Relaxed surfaces of Sr2AlTaO6 (Fm-3m)

Miller indices refer to the conventional cell with roughly a = 7.8 Å. A slab's termination, or an adsorbate's site, needn't be the most stable one. Unless it was free, the lattice is the bulk crystal's, which may come from another functional.

A (100) slab (3 Al, 18 O, 6 Sr and 3 Ta atoms), relaxed in PBEsol with the first 10 atoms held:
30
Lattice="5.4937 0 0 0 5.4937 0 0 0 25.1461" pbc="T T F"
Sr 2.747 0 11.619
Sr 0 2.747 11.619
O 2.747 2.747 11.585
O 0 0 11.654
Al 0 0 13.561
O 1.349 1.349 13.561
O 4.145 1.349 13.561
Ta 2.747 2.747 13.561
O 1.349 4.145 13.561
O 4.145 4.145 13.561
O 0 0 7.684
O 2.747 2.747 7.715
Sr 2.747 0 7.873
Sr 0 2.747 7.873
Al 2.747 2.747 9.593
Ta 0 0 9.662
O 1.396 1.396 9.672
O 4.098 1.396 9.672
O 1.396 4.098 9.672
O 4.098 4.098 9.672
O 0 0 15.499
O 2.747 2.747 15.533
Sr 2.747 0 15.611
Sr 0 2.747 15.611
Al 2.747 2.747 17.348
Ta 0 0 17.376
O 1.392 1.392 17.464
O 4.102 1.392 17.464
O 1.392 4.102 17.464
O 4.102 4.102 17.464

A (311) slab (10 Al, 60 O, 20 Sr and 10 Ta atoms), relaxed in PBEsol:
100
Lattice="9.5154 0 0 3.1718 10.5197 0 0 0 27.1126" pbc="T T F"
O 2.26 5.093 6.687
Ta 3.574 4.942 7.906
O 4.916 6.335 8.066
O 9.046 3.174 8.317
O 4.194 3.252 8.311
Sr 9.777 5.66 8.28
O 10.566 8.305 8.401
Sr 7.996 0.289 8.466
O 3.311 0.711 8.477
Al 4.768 1.491 9.006
Al 6.375 6.562 9.119
O 7.854 7.55 9.101
O 6.476 2.21 9.158
Sr 1.592 2.059 9.279
O 2.492 5.224 9.4
O 8.807 10.321 9.394
O 7.022 4.986 9.459
O 3.777 10.168 9.472
Sr 3.122 7.826 9.658
Ta 7.968 3.283 9.864
Ta 9.428 8.57 9.926
Sr 6.274 9.697 10.285
O 8.738 1.625 10.61
O 5.574 7.135 10.586
O 4.246 1.803 10.736
O 9.505 4.371 10.673
O 10.256 6.86 10.669
O 11.002 9.542 10.795
Sr 4.819 4.251 10.871
Al 3.174 10.504 11.188
Al 1.585 5.258 11.258
O 1.653 0.917 11.646
O 2.385 3.605 11.658
O 3.192 6.196 11.738
O 8.483 8.745 11.706
Sr 6.38 0.91 11.775
O 7.037 3.455 11.758
Sr 7.98 6.158 11.841
O 3.891 8.886 11.894
Ta 3.163 1.923 12.38
Ta 4.745 7.219 12.465
Sr 9.484 2.883 12.835
O 8.838 0.366 12.933
O 5.643 5.509 12.918
Sr 11.044 8.098 12.94
O 3.987 0.263 13.046
O 10.448 5.466 13.012
O 4.692 2.992 13.13
O 6.278 8.194 13.187
Al 6.344 3.825 13.556
Al 7.929 9.085 13.556
O 9.581 9.976 13.925
O 7.995 4.658 13.983
O 2.24 2.184 14.101
O 8.7 7.387 14.066
O 7.045 2.141 14.194
O 3.849 7.284 14.18
Sr 4.815 10.073 14.172
Sr 3.203 4.768 14.277
Ta 7.942 0.431 14.647
Ta 9.524 5.728 14.732
O 11.968 9.284 15.218
Sr 4.707 1.492 15.272
Sr 6.307 6.741 15.338
O 9.496 1.454 15.375
O 5.65 4.195 15.354
O 7.376 9.425 15.407
O 10.302 4.045 15.455
O 11.034 6.733 15.467
Al 1.587 2.393 15.855
Al 3.17 7.666 15.925
Sr 7.869 3.4 16.241
O 4.857 8.628 16.317
O 2.431 0.791 16.444
O 3.182 3.279 16.439
O 8.441 5.847 16.376
O 7.113 0.515 16.526
O 3.95 6.026 16.503
Sr 9.585 8.473 16.827
Ta 4.719 4.368 17.249
Ta 6.431 9.6 17.187
Sr 3.222 10.344 17.455
O 2.567 8.002 17.641
O 10.195 2.427 17.713
O 5.665 2.665 17.653
O 7.052 7.849 17.718
Sr 11.095 5.592 17.834
O 4.833 0.1 18.012
Al 6.312 1.088 17.994
O 6.211 5.44 17.955
Al 7.919 6.16 18.107
O 9.376 6.94 18.636
Sr 4.691 7.362 18.646
O 5.293 9.865 18.712
Sr 2.91 1.99 18.833
O 8.493 4.398 18.802
O 3.641 4.476 18.796
O 7.771 1.316 19.047
Ta 9.113 2.709 19.207
O 0.912 2.558 20.426

A (110) slab (4 Al, 24 O, 8 Sr and 4 Ta atoms), relaxed in PBEsol:
40
Lattice="5.4937 0 0 0 7.7693 0 0 0 26.4362" pbc="T T F"
O 4.453 0 8.042
O 1.263 3.885 8.082
Sr 0.133 2.022 8.942
Sr 0.133 5.747 8.942
O 2.817 1.956 9.149
O 2.817 5.813 9.149
Ta 3.034 0 9.231
Al 2.593 3.885 9.231
O 1.206 0 10.216
O 4.3 3.885 10.182
O 3.996 0 10.81
O 1.6 3.885 10.757
Al 0.097 0 11.816
O 0.014 1.909 11.843
Ta 5.448 3.885 11.83
O 0.014 5.86 11.843
Sr 2.733 1.949 11.887
Sr 2.733 5.821 11.887
O 1.574 0 12.994
O 3.894 3.885 13.04
O 4.347 0 13.396
O 1.173 3.885 13.442
Sr 0.014 1.936 14.55
Sr 0.014 5.833 14.55
Ta 2.793 0 14.606
O 2.733 1.976 14.593
Al 2.65 3.885 14.62
O 2.733 5.794 14.593
O 4.245 3.885 15.626
O 1.147 0 15.679
O 1.541 3.885 16.22
O 3.94 0 16.255
Al 0.154 0 17.205
Ta 5.207 3.885 17.205
O 5.424 1.928 17.287
O 5.424 5.841 17.287
Sr 2.613 1.862 17.494
Sr 2.613 5.907 17.494
O 1.483 0 18.354
O 3.787 3.885 18.394

A (210) slab (6 Al, 36 O, 12 Sr and 6 Ta atoms), relaxed in PBEsol:
60
Lattice="7.7693 0 0 -3.8846 8.6863 0 0 0 25.8544" pbc="T T F"
O 0.18 1.805 7.815
Sr 1.821 6.282 7.966
O 2.12 3.713 8.304
O 5.706 3.354 8.548
O 3.693 7.656 8.548
Ta -0.062 3.392 8.701
O 0.233 7.981 8.687
Al 3.859 3.577 8.904
Sr 2.006 0.537 8.983
O 0.044 5.285 9.256
Sr 5.866 0.786 9.415
O 3.928 5.083 9.758
O 3.717 2.26 10.064
O -1.873 7.039 10.326
Al 0.01 6.984 10.254
Ta 3.953 7 10.31
O 0.069 2.789 10.44
O 1.933 6.841 10.457
O -0.005 0.136 11.039
Sr -1.926 4.433 11.301
Sr 1.922 4.423 11.28
O 0.048 8.553 11.374
O 5.847 1.835 11.917
Ta 3.861 1.689 12.019
O -0.071 5.92 11.982
Al -0.004 1.71 12.081
O 1.901 1.729 12.128
O 3.998 6.232 12.207
O 3.884 3.574 12.741
Sr 1.953 7.784 12.921
Sr -1.953 7.851 12.933
O 0 3.375 13.113
O -0.114 0.717 13.648
O 1.984 5.22 13.727
Al 3.888 5.239 13.773
Ta 0.024 5.26 13.836
O 3.955 1.029 13.873
O -1.963 5.114 13.938
O -0.048 7.082 14.48
Sr 1.962 2.527 14.574
Sr 5.81 2.516 14.553
O 3.89 6.813 14.815
O 1.952 0.108 15.398
O 3.816 4.16 15.414
O 1.873 8.597 15.529
Ta 3.816 8.636 15.544
Al -0.01 8.652 15.6
O 0.167 4.689 15.79
O -0.043 1.867 16.096
Sr -1.981 6.163 16.44
O 3.84 1.664 16.599
Sr 1.879 6.412 16.872
Al 0.026 3.372 16.95
Ta 3.946 3.557 17.153
O -0.233 7.654 17.167
O 5.948 3.595 17.307
O 4.076 7.98 17.306
O 1.764 3.237 17.551
Sr 2.063 0.667 17.889
O 3.705 5.144 18.04
